Relaxed structures from a DFT study of Cl substituting for Ru at the coincidence interface of RuAl(110) with Si-terminated 3C-SiC(111)

They can include metastable forms and reference structures, such as a clean host or a free molecule. Learned potentials proposed many of the starting structures, and made any amorphous part.

A periodic cell (Al78C80ClRu77Si80), relaxed in r2SCAN with the first 66 atoms held:
316
Lattice="-8.9482 8.4365 0 -5.9655 -12.6547 0 -0.5415 -0.1772 22.9711" pbc="T T T"
Si -8.289 -10.577 20.204
Si -5.266 -9.76 20.234
Si -10.53 -8.459 20.198
Si -4.512 -6.818 20.2
Si -12.781 -6.377 20.186
Si -9.772 -5.571 20.23
Si -6.78 -4.674 20.187
Si -14.988 -4.277 20.176
Si -3.815 -3.89 20.176
Si -11.979 -3.455 20.225
Si -9.026 -2.583 20.207
Si -6.049 -1.75 20.206
Si -3.044 -0.958 20.249
Si -11.249 -0.465 20.199
Si -8.294 0.38 20.213
Si -5.274 1.254 20.211
Si -10.504 2.497 20.154
Si -7.533 3.328 20.23
Si -9.776 5.386 20.202
Si -7.515 -7.658 20.253
C -7.003 -9.369 20.807
C -9.242 -7.257 20.842
C -3.278 -5.556 20.793
C -11.516 -5.171 20.834
C -8.513 -4.281 20.769
C -5.529 -3.414 20.829
C -2.553 -2.675 20.818
C -10.742 -2.168 20.755
C -12.961 -0.067 20.777
C -10.011 0.809 20.804
C -7.011 1.589 20.839
C -9.258 3.713 20.79
C -6.299 4.602 20.774
C -8.579 6.693 20.828
C -6.235 -6.356 20.936
C -13.73 -3.068 20.883
C -7.768 -1.312 20.882
C -4.812 -0.457 20.858
C -1.851 0.372 20.894
C -4.04 2.533 20.858
Ru -6.372 -0.106 22.499
Ru -6.388 -4.475 22.636
Ru -15.377 -4.432 22.608
Ru -3.488 -0.151 22.619
Ru -9.481 -8.559 22.699
Ru -6.478 -8.618 22.744
Ru -3.326 -4.41 22.695
Ru -9.369 -4.341 22.678
Ru -9.439 -0.077 22.74
Al -11.008 1.851 22.734
Al -10.937 -6.439 22.801
Ru -12.351 -4.352 22.76
Al -4.968 -2.362 22.795
Al -2.024 -2.256 22.817
Al -10.909 -2.214 22.808
Al -7.884 -2.237 22.832
Al -7.847 1.945 22.787
Ru -6.439 4.141 22.818
Al -7.944 6.161 22.79
Al -7.885 -10.7 22.891
Al -7.975 -6.51 22.857
Al -4.991 -6.472 22.894
Al -13.923 -2.303 22.874
Ru -12.575 -0.149 22.872
Al -4.851 2.02 22.853
Ru -9.382 3.953 22.886
Al -7.37 -4.188 1.827
Al -4.388 -4.207 1.834
Ru -5.881 -2.09 1.834
Al -4.423 0.015 1.844
Ru -8.899 2.176 1.818
Ru -8.885 6.315 1.83
Ru -5.905 -10.55 1.902
Al -10.321 -8.415 1.902
Al -7.414 -8.413 1.859
Ru -11.859 -6.308 1.889
Ru -8.897 -6.274 1.882
Ru -5.916 -6.306 1.925
Al -13.36 -4.207 1.889
Al -10.396 -4.175 1.903
Ru -11.867 -2.064 1.879
Ru -8.868 -2.092 1.856
Ru -2.935 -2.067 1.857
Al -10.327 0.016 1.899
Al -7.374 0.024 1.855
Al -1.399 -0.003 1.88
Ru -11.865 2.103 1.898
Ru -5.877 2.122 1.851
Ru -2.896 2.093 1.901
Al -4.476 -8.424 1.977
Al -7.35 4.242 1.98
Al -10.455 4.25 1.95
Al -7.381 -10.549 4.023
Ru -8.865 -8.427 3.978
Ru -5.918 -8.432 4.006
Al -10.372 -6.314 3.993
Al -7.396 -6.309 4.002
Al -4.402 -6.319 4.027
Ru -14.845 -4.218 3.977
Ru -11.872 -4.207 3.978
Ru -8.873 -4.193 3.965
Ru -5.891 -4.198 3.954
Ru -2.944 -4.203 4.001
Al -13.344 -2.093 4.002
Al -10.378 -2.087 3.989
Al -7.385 -2.088 3.979
Al -4.402 -2.091 3.993
Al -1.432 -2.102 3.989
Ru -11.855 0.024 4.003
Ru -8.876 0.025 3.97
Ru -5.899 0.013 3.953
Ru -2.916 0.003 3.975
Al -10.369 2.129 4.003
Al -7.408 2.125 3.975
Al -4.403 2.116 4
Ru -8.898 4.23 3.991
Ru -5.884 4.223 3.987
Al -7.401 6.33 3.978
Al -10.377 -4.208 6.042
Ru -5.86 -10.541 6.105
Al -10.377 -8.439 6.052
Al -7.376 -8.445 6.079
Al -4.399 -8.412 6.095
Ru -11.879 -6.32 6.078
Ru -8.872 -6.31 6.077
Ru -5.902 -6.325 6.124
Al -13.353 -4.214 6.071
Al -7.385 -4.204 6.051
Al -4.416 -4.215 6.103
Ru -11.868 -2.087 6.132
Ru -8.9 -2.091 6.088
Ru -5.891 -2.111 6.088
Ru -2.91 -2.118 6.131
Al -10.38 0.021 6.096
Al -7.393 0.005 6.068
Al -4.404 -0.003 6.061
Al -1.428 -0.005 6.075
Ru -11.857 2.138 6.142
Ru -8.892 2.124 6.129
Ru -5.914 2.107 6.083
Ru -2.913 2.092 6.12
Al -10.374 4.23 6.101
Al -7.401 4.218 6.064
Ru -8.879 6.327 6.108
Al -7.324 -10.558 8.112
Ru -8.88 -8.445 8.136
Al -10.362 -6.324 8.13
Ru -11.849 -4.207 8.15
Ru -8.906 -4.205 8.123
Al -7.406 -2.103 8.129
Ru -5.872 -0.021 8.144
Ru -5.912 4.224 8.145
Ru -5.896 -8.415 8.225
Al -7.425 -6.307 8.224
Ru -5.93 -4.252 8.192
Ru -14.849 -4.247 8.171
Ru -2.904 -4.217 8.244
Al -4.402 -2.15 8.234
Al -10.407 -2.059 8.234
Ru -2.923 -0.051 8.243
Ru -8.887 0.029 8.189
Ru -11.887 0.074 8.236
Al -7.367 2.103 8.222
Al -4.431 2.097 8.15
Ru -8.865 4.223 8.216
Al -7.391 6.329 8.233
Al -4.427 -6.307 8.28
Al -13.337 -2.094 8.271
Al -1.409 -2.149 8.266
Al -10.356 2.125 8.31
Al -10.436 -8.413 10.107
Al -7.381 -8.265 10.106
Al -13.294 -4.174 10.15
Al -4.47 -4.206 10.142
Al -7.545 -4.226 10.171
Al -10.335 -4.091 10.191
Al -1.34 -0.197 10.153
Al -10.403 0.046 10.222
Al -7.302 -0.001 10.179
Al -10.281 4.187 10.204
Al -7.345 4.22 10.182
Al -4.445 -8.459 10.266
Ru -11.837 -6.278 10.325
Ru -6.004 -2.163 10.267
Ru -8.861 -2.07 10.284
Al -4.517 -0.172 10.255
Ru -5.755 2.065 10.332
Ru -5.928 -10.633 10.411
Ru -9.065 -6.335 10.365
Ru -11.863 -2.082 10.451
Ru -8.76 2.049 10.528
Ru -11.943 2.192 10.631
Ru -8.809 6.301 10.616
Ru -6.026 -6.237 10.781
Ru -2.908 -2.204 10.787
Cl -8.287 -10.435 10.873
Si -12.749 -6.363 12.546
Si -10.401 2.414 12.527
Si -5.359 -9.776 12.608
Si -7.623 -7.552 12.647
Si -4.515 -6.816 12.602
Si -9.757 -5.517 12.579
Si -14.99 -4.114 12.61
Si -3.85 -3.766 12.637
Si -12.002 -3.29 12.626
Si -9.045 -2.534 12.62
Si -6.08 -1.654 12.58
Si -11.326 -0.575 12.636
Si -5.375 1.311 12.619
Si -7.613 3.255 12.611
Si -9.775 5.45 12.634
Si -10.59 -8.475 12.657
Si -6.785 -4.616 12.669
Si -3.134 -0.789 12.703
Si -8.339 0.485 12.652
Si -8.334 -10.505 12.988
C -3.284 -5.498 13.125
C -6.296 -6.345 13.203
C -11.515 -5.054 13.205
C -2.568 -2.519 13.198
C -8.535 6.772 13.165
C -7.064 -9.242 13.338
C -9.334 -7.207 13.322
C -8.526 -4.239 13.279
C -5.551 -3.362 13.291
C -7.799 -1.244 13.273
C -4.847 -0.39 13.303
C -13.05 -0.061 13.277
C -1.835 0.428 13.312
C -10.083 0.75 13.308
C -9.316 3.769 13.293
C -6.361 4.591 13.25
C -13.737 -2.966 13.359
C -10.734 -2.162 13.405
C -7.067 1.656 13.389
C -4.102 2.523 13.379
Si -3.3 -5.532 15.101
Si -11.52 -5.084 15.127
Si -6.325 4.605 15.149
Si -8.536 6.725 15.128
Si -7.048 -9.272 15.223
Si -9.302 -7.2 15.197
Si -6.291 -6.359 15.155
Si -8.535 -4.242 15.164
Si -5.559 -3.387 15.167
Si -13.751 -2.977 15.205
Si -2.591 -2.548 15.155
Si -10.76 -2.148 15.231
Si -7.799 -1.273 15.167
Si -4.833 -0.419 15.184
Si -13.022 -0.049 15.166
Si -1.828 0.4 15.216
Si -10.045 0.783 15.177
Si -7.059 1.66 15.223
Si -9.302 3.759 15.16
Si -4.09 2.519 15.252
C -5.036 -5.1 15.735
C -11.042 4.188 15.747
C -6.549 -10.987 15.815
C -8.784 -8.88 15.849
C -5.791 -8.036 15.813
C -11.042 -6.779 15.78
C -8.024 -5.943 15.784
C -13.262 -4.686 15.779
C -10.267 -3.853 15.819
C -7.285 -2.978 15.791
C -4.308 -2.124 15.783
C -12.507 -1.724 15.828
C -1.328 -1.307 15.769
C -9.517 -0.882 15.832
C -6.549 -0.029 15.837
C -3.564 0.813 15.834
C -11.78 1.227 15.768
C -8.806 2.07 15.802
C -5.819 2.933 15.833
C -8.056 5.03 15.768
Si -6.545 -10.994 17.7
Si -8.781 -8.881 17.727
Si -5.787 -8.056 17.711
Si -11.034 -6.787 17.677
Si -8.025 -5.952 17.689
Si -5.042 -5.112 17.652
Si -13.257 -4.688 17.673
Si -10.268 -3.85 17.705
Si -7.286 -2.988 17.68
Si -4.309 -2.147 17.684
Si -12.5 -1.73 17.704
Si -1.329 -1.319 17.687
Si -9.519 -0.881 17.698
Si -6.546 -0.03 17.711
Si -3.562 0.807 17.718
Si -11.767 1.216 17.666
Si -8.786 2.062 17.683
Si -5.805 2.93 17.705
Si -11.033 4.173 17.657
Si -8.046 5.012 17.673
C -8.278 -10.59 18.329
C -5.284 -9.762 18.326
C -10.52 -8.467 18.307
C -7.51 -7.627 18.345
C -4.546 -6.79 18.304
C -12.777 -6.376 18.296
C -9.768 -5.548 18.321
C -6.769 -4.691 18.288
C -15.005 -4.263 18.294
C -3.813 -3.844 18.276
C -12.014 -3.438 18.316
C -9.007 -2.578 18.314
C -6.036 -1.728 18.32
C -3.063 -0.896 18.338
C -11.252 -0.464 18.295
C -8.277 0.375 18.325
C -5.288 1.237 18.329
C -10.524 2.48 18.271
C -7.538 3.317 18.314
C -9.78 5.425 18.289

A periodic cell (Al78C80ClRu77Si80), relaxed in r2SCAN with the first 66 atoms held:
316
Lattice="-8.9482 8.4365 0 -5.9655 -12.6547 0 -0.5415 -0.1772 22.9711" pbc="T T T"
Si -8.289 -10.577 20.204
Si -5.266 -9.76 20.234
Si -10.53 -8.459 20.198
Si -4.512 -6.818 20.2
Si -12.781 -6.377 20.186
Si -9.772 -5.571 20.23
Si -6.78 -4.674 20.187
Si -14.988 -4.277 20.176
Si -3.815 -3.89 20.176
Si -11.979 -3.455 20.225
Si -9.026 -2.583 20.207
Si -6.049 -1.75 20.206
Si -3.044 -0.958 20.249
Si -11.249 -0.465 20.199
Si -8.294 0.38 20.213
Si -5.274 1.254 20.211
Si -10.504 2.497 20.154
Si -7.533 3.328 20.23
Si -9.776 5.386 20.202
Si -7.515 -7.658 20.253
C -7.003 -9.369 20.807
C -9.242 -7.257 20.842
C -3.278 -5.556 20.793
C -11.516 -5.171 20.834
C -8.513 -4.281 20.769
C -5.529 -3.414 20.829
C -2.553 -2.675 20.818
C -10.742 -2.168 20.755
C -12.961 -0.067 20.777
C -10.011 0.809 20.804
C -7.011 1.589 20.839
C -9.258 3.713 20.79
C -6.299 4.602 20.774
C -8.579 6.693 20.828
C -6.235 -6.356 20.936
C -13.73 -3.068 20.883
C -7.768 -1.312 20.882
C -4.812 -0.457 20.858
C -1.851 0.372 20.894
C -4.04 2.533 20.858
Ru -6.372 -0.106 22.499
Ru -6.388 -4.475 22.636
Ru -15.377 -4.432 22.608
Ru -3.488 -0.151 22.619
Ru -9.481 -8.559 22.699
Ru -6.478 -8.618 22.744
Ru -3.326 -4.41 22.695
Ru -9.369 -4.341 22.678
Ru -9.439 -0.077 22.74
Al -11.008 1.851 22.734
Al -10.937 -6.439 22.801
Ru -12.351 -4.352 22.76
Al -4.968 -2.362 22.795
Al -2.024 -2.256 22.817
Al -10.909 -2.214 22.808
Al -7.884 -2.237 22.832
Al -7.847 1.945 22.787
Ru -6.439 4.141 22.818
Al -7.944 6.161 22.79
Al -7.885 -10.7 22.891
Al -7.975 -6.51 22.857
Al -4.991 -6.472 22.894
Al -13.923 -2.303 22.874
Ru -12.575 -0.149 22.872
Al -4.851 2.02 22.853
Ru -9.382 3.953 22.886
Al -7.374 -4.181 1.825
Al -4.392 -4.203 1.827
Ru -5.883 -2.084 1.833
Al -4.427 0.022 1.845
Ru -5.882 2.128 1.85
Ru -8.905 2.176 1.817
Ru -8.893 6.327 1.825
Ru -5.91 -10.542 1.905
Al -10.324 -8.409 1.9
Al -7.419 -8.407 1.859
Ru -11.863 -6.3 1.887
Ru -8.901 -6.268 1.884
Ru -5.923 -6.301 1.926
Al -13.37 -4.199 1.885
Al -10.405 -4.166 1.902
Ru -11.879 -2.055 1.883
Ru -8.872 -2.084 1.853
Ru -2.94 -2.06 1.856
Al -10.333 0.021 1.903
Al -7.379 0.029 1.855
Al -1.409 0.005 1.88
Ru -11.87 2.103 1.896
Ru -2.899 2.102 1.901
Al -10.46 4.255 1.944
Al -4.486 -8.417 1.981
Al -7.357 4.249 1.977
Ru -5.893 -4.183 3.945
Al -7.382 -10.534 4.028
Ru -8.871 -8.419 3.979
Ru -5.936 -8.415 4.017
Al -10.377 -6.298 3.993
Al -7.412 -6.29 4.009
Al -4.415 -6.308 4.026
Ru -14.862 -4.203 3.979
Ru -11.898 -4.19 3.972
Ru -8.885 -4.173 3.957
Ru -2.956 -4.193 3.99
Al -13.379 -2.076 4.025
Al -10.392 -2.072 3.985
Al -7.388 -2.074 3.974
Al -4.405 -2.074 3.995
Al -1.448 -2.088 3.976
Ru -11.875 0.034 4.01
Ru -8.885 0.036 3.973
Ru -5.905 0.024 3.952
Ru -2.923 0.021 3.979
Al -10.382 2.137 4
Al -7.422 2.137 3.964
Al -4.41 2.13 3.993
Ru -8.914 4.241 3.982
Ru -5.893 4.235 3.98
Al -7.426 6.342 3.965
Al -10.384 -8.412 6.05
Ru -11.922 -6.3 6.045
Al -10.41 -4.19 6.011
Al -7.382 -4.187 6.026
Al -7.425 4.234 6.044
Al -7.399 -8.41 6.105
Al -4.435 -8.4 6.114
Ru -8.886 -6.289 6.1
Ru -5.913 -6.303 6.127
Al -13.399 -4.182 6.07
Al -4.42 -4.194 6.094
Ru -11.893 -2.06 6.122
Ru -8.909 -2.069 6.073
Ru -5.898 -2.086 6.089
Ru -2.909 -2.093 6.141
Al -10.395 0.039 6.096
Al -7.404 0.024 6.067
Al -4.405 0.015 6.062
Al -1.444 0.024 6.093
Ru -11.878 2.149 6.14
Ru -8.909 2.142 6.12
Ru -5.928 2.121 6.06
Ru -2.92 2.118 6.103
Al -10.403 4.237 6.09
Ru -8.925 6.346 6.103
Ru -5.915 -10.513 6.163
Al -10.442 -6.311 8.067
Ru -11.87 -4.188 8.127
Ru -8.917 -4.165 8.082
Al -7.41 -2.063 8.125
Ru -5.876 0.005 8.138
Al -4.444 2.121 8.108
Ru -5.943 4.238 8.111
Ru -8.919 -8.395 8.168
Al -7.432 -6.305 8.241
Ru -14.879 -4.201 8.198
Ru -5.943 -4.233 8.175
Ru -2.923 -4.196 8.248
Al -4.393 -2.122 8.224
Al -10.425 -1.986 8.203
Ru -2.937 -0.015 8.234
Ru -11.913 0.106 8.244
Ru -8.896 0.056 8.187
Al -7.39 2.121 8.209
Ru -8.9 4.237 8.187
Al -7.467 6.354 8.174
Al -7.427 -10.525 8.261
Ru -5.943 -8.361 8.261
Al -4.439 -6.285 8.282
Al -1.432 -2.096 8.329
Al -13.361 -2.048 8.274
Al -10.38 2.144 8.303
Al -10.479 -8.432 10.093
Al -4.51 -4.192 10.146
Al -7.452 -4.12 10.122
Al -10.431 -3.867 10.065
Al -7.449 -8.5 10.22
Ru -12.023 -6.32 10.24
Al -13.304 -4.12 10.17
Ru -5.961 -2.085 10.248
Al -7.296 0.039 10.173
Al -1.476 0.038 10.249
Al -10.417 0.084 10.221
Al -10.275 4.202 10.202
Al -7.399 4.203 10.157
Al -4.475 -8.413 10.278
Ru -8.849 -2.045 10.29
Al -4.429 -0.11 10.27
Ru -5.766 2.06 10.311
Ru -5.905 -10.566 10.385
Ru -3.027 2.146 10.365
Ru -11.873 -1.996 10.467
Ru -8.787 2.059 10.52
Ru -11.972 2.225 10.645
Ru -8.866 6.388 10.567
Ru -6.093 -6.289 10.847
Ru -2.917 -2.267 10.813
Cl -9.763 -5.842 10.887
Si -12.7 -6.364 12.543
Si -10.383 2.414 12.525
Si -8.275 -10.544 12.612
Si -5.341 -9.787 12.597
Si -4.483 -6.838 12.61
Si -14.985 -4.176 12.625
Si -3.838 -3.777 12.632
Si -11.982 -3.293 12.64
Si -9.033 -2.533 12.618
Si -6.058 -1.654 12.572
Si -11.31 -0.589 12.64
Si -5.345 1.316 12.621
Si -7.592 3.255 12.609
Si -9.761 5.465 12.624
Si -10.548 -8.525 12.674
Si -7.53 -7.618 12.68
Si -6.774 -4.646 12.655
Si -3.106 -0.78 12.696
Si -8.328 0.476 12.65
Si -9.778 -5.511 12.99
C -3.261 -5.505 13.12
C -6.25 -6.359 13.212
C -2.559 -2.523 13.19
C -8.496 6.742 13.191
C -7.046 -9.301 13.321
C -9.275 -7.237 13.33
C -11.515 -5.056 13.305
C -8.502 -4.241 13.312
C -5.55 -3.377 13.276
C -13.727 -2.993 13.339
C -7.781 -1.255 13.272
C -4.828 -0.393 13.29
C -13.027 -0.082 13.286
C -1.808 0.416 13.291
C -10.069 0.744 13.304
C -9.298 3.776 13.282
C -6.323 4.577 13.254
C -10.711 -2.172 13.416
C -7.052 1.648 13.377
C -4.047 2.492 13.351
Si -3.286 -5.539 15.097
Si -2.58 -2.551 15.146
Si -6.308 4.588 15.149
Si -8.525 6.71 15.136
Si -7.043 -9.314 15.194
Si -9.273 -7.241 15.223
Si -6.269 -6.374 15.159
Si -11.527 -5.084 15.198
Si -8.51 -4.24 15.215
Si -5.547 -3.396 15.159
Si -13.746 -2.99 15.198
Si -10.746 -2.154 15.242
Si -7.785 -1.275 15.168
Si -4.816 -0.423 15.174
Si -13.011 -0.061 15.167
Si -1.817 0.4 15.181
Si -10.033 0.779 15.174
Si -7.043 1.655 15.215
Si -4.053 2.492 15.214
Si -9.287 3.759 15.154
C -5.024 -5.108 15.734
C -11.03 4.184 15.74
C -6.536 -11.006 15.813
C -5.787 -8.058 15.802
C -11.021 -6.794 15.79
C -8.007 -5.957 15.791
C -13.263 -4.691 15.804
C -10.252 -3.855 15.848
C -7.267 -2.978 15.802
C -4.3 -2.132 15.774
C -12.497 -1.738 15.825
C -1.319 -1.312 15.764
C -9.504 -0.886 15.834
C -6.535 -0.035 15.832
C -3.546 0.798 15.827
C -11.769 1.22 15.767
C -8.794 2.066 15.795
C -5.791 2.917 15.822
C -8.038 5.018 15.774
C -8.764 -8.909 15.85
Si -6.539 -11.004 17.695
Si -8.77 -8.896 17.726
Si -5.783 -8.066 17.703
Si -11.024 -6.798 17.686
Si -8.015 -5.961 17.699
Si -5.033 -5.117 17.651
Si -13.258 -4.691 17.688
Si -10.259 -3.85 17.725
Si -7.275 -2.988 17.69
Si -4.302 -2.151 17.679
Si -12.495 -1.736 17.703
Si -1.325 -1.324 17.68
Si -9.511 -0.882 17.699
Si -6.537 -0.032 17.708
Si -3.552 0.799 17.709
Si -11.761 1.212 17.664
Si -8.778 2.06 17.679
Si -5.791 2.921 17.695
Si -11.025 4.17 17.653
Si -8.037 5.004 17.675
C -8.27 -10.6 18.33
C -5.279 -9.769 18.325
C -10.509 -8.476 18.309
C -7.503 -7.636 18.345
C -4.542 -6.797 18.301
C -12.769 -6.381 18.299
C -9.76 -5.552 18.326
C -6.762 -4.695 18.289
C -15.003 -4.268 18.3
C -3.807 -3.848 18.274
C -12.009 -3.441 18.323
C -8.997 -2.578 18.321
C -6.027 -1.729 18.32
C -3.058 -0.902 18.337
C -11.247 -0.469 18.294
C -8.269 0.374 18.324
C -5.279 1.231 18.328
C -10.518 2.477 18.27
C -7.527 3.31 18.312
C -9.773 5.421 18.288
